Relaxed structures: In0.3125Al0.125Ga0.5625P0.6875Sb0.3125/GaAs0.9375P0.0625 on GaAs(001)

Each layer is strained to the substrate's lattice, and an alloy is one quasirandom cell.

Bulk In0.3125Al0.125Ga0.5625P0.6875Sb0.3125, strained in its (001) plane (2 Al, 9 Ga, 5 In, 11 P and 5 Sb atoms), relaxed in r2SCAN+rVV10:
32
Lattice="7.9917 0 0 0 7.9917 0 0 0 11.8099" pbc="T T T"
Ga 7.963 0.008 0.628
In 4.04 7.976 0.578
Ga 0.053 3.985 0.737
Ga 3.94 4.001 0.719
P 5.992 4.056 1.996
P 2.006 3.954 2.105
P 6.077 7.937 2.054
Sb 1.942 0.035 2.295
Ga 6.036 5.982 3.394
Ga 1.958 5.77 3.532
In 5.926 2.021 3.566
Ga 2.099 2.226 3.688
Sb 4.009 5.891 5.028
P 3.918 2.186 5.147
Sb 7.984 5.929 5.154
Sb 0.098 2.029 5.271
In 3.778 0.132 6.587
Ga 3.96 3.941 6.755
Al 0.253 7.941 6.792
Ga 7.98 4.007 6.888
P 5.95 3.966 8.055
Sb 6.039 7.986 8.104
P 1.984 3.991 8.22
P 1.969 0.002 8.39
Al 1.964 2.052 9.671
In 6.01 2.137 9.749
In 5.997 5.822 9.732
Ga 1.988 5.931 9.655
P 3.879 2.139 11.076
P 3.875 5.843 11.067
P 0.097 2.044 11.167
P 0.11 5.945 11.159

A superlattice of the two layers (2 Al, 23 As, 39 Ga, 7 In, 16 P and 9 Sb atoms), relaxed in r2SCAN:
96
Lattice="7.9917 0 0 0 7.9917 0 0 0 34.5905" pbc="T T T"
In 4.098 7.967 0.633
Ga 7.896 0.028 0.693
Ga 4.017 4.008 0.73
Ga 7.982 3.972 0.738
P 2.01 3.95 2.043
P 5.999 4.053 2.071
P 6.071 7.939 2.165
Sb 1.941 0.042 2.268
Ga 1.958 5.765 3.491
Ga 6.042 5.975 3.46
In 5.917 2.027 3.632
Ga 2.1 2.234 3.658
Sb 3.984 5.886 5.029
P 3.893 2.186 5.157
Sb 0.023 5.927 5.159
Sb 0.121 2.035 5.271
In 3.767 0.128 6.586
Ga 3.946 3.94 6.75
Al 0.259 7.945 6.783
Ga 7.988 4.007 6.883
P 5.95 3.966 8.03
Sb 6.041 7.985 8.089
P 1.982 3.989 8.209
P 1.963 0 8.383
Al 1.964 2.053 9.645
Ga 1.986 5.926 9.63
In 6.015 2.144 9.728
In 6.003 5.813 9.711
P 3.874 2.147 11.037
P 3.87 5.834 11.028
P 0.107 2.053 11.142
P 0.12 5.931 11.132
In 4.034 7.975 12.319
Ga 7.967 0.003 12.376
Ga 0.079 3.982 12.541
Ga 3.919 4.001 12.495
P 5.975 4.057 13.728
P 6.076 7.929 13.766
Sb 1.942 0.029 14.037
P 2.03 3.954 13.953
Ga 6.013 5.983 15.097
In 5.909 2.01 15.248
Ga 1.992 5.818 15.349
Ga 2.123 2.161 15.495
Sb 4.068 5.983 16.819
P 3.981 2.037 16.923
Sb 7.928 5.939 16.859
Sb 0.037 2.045 16.97
Ga 3.989 0.124 18.318
Ga 4.033 3.898 18.369
Ga 0.009 7.963 18.457
Ga 7.944 4.02 18.563
As 2.033 0.007 19.809
As 5.962 0.03 19.801
As 2.037 3.999 19.819
As 5.94 3.977 19.896
Ga 1.998 2.002 21.232
Ga 2.044 5.999 21.22
Ga 5.95 6.022 21.222
Ga 5.994 1.98 21.277
As 0.001 6.002 22.589
As 0.01 1.996 22.662
As 3.985 1.993 22.653
As 3.996 6.003 22.666
Ga 0 4.023 24.04
Ga 3.996 3.994 24.049
Ga 0.004 7.97 24.045
Ga 3.991 0.006 24.055
As 5.988 7.982 25.448
As 2.002 4.011 25.453
As 5.99 4.008 25.455
As 2.002 7.98 25.451
Ga 2 1.994 26.832
Ga 5.991 1.995 26.839
Ga 2.047 6.001 26.875
Ga 5.944 6 26.879
As 0.003 1.982 28.227
As 3.992 1.993 28.246
As 0.004 6.01 28.227
P 3.991 6 28.245
Ga 0.011 3.997 29.586
Ga 3.984 4.045 29.6
Ga 3.995 7.943 29.625
Ga 0 7.99 29.656
As 1.978 4 31.015
As 6.012 4.011 30.963
As 2.003 7.987 31.06
As 5.989 7.98 31.053
Ga 5.996 2.046 32.39
Ga 6.032 5.95 32.427
Ga 1.99 2.016 32.451
Ga 1.963 5.975 32.45
As 4.023 2.11 33.796
As 4.006 5.868 33.764
As 7.956 2.013 33.853
As 7.984 5.983 33.909
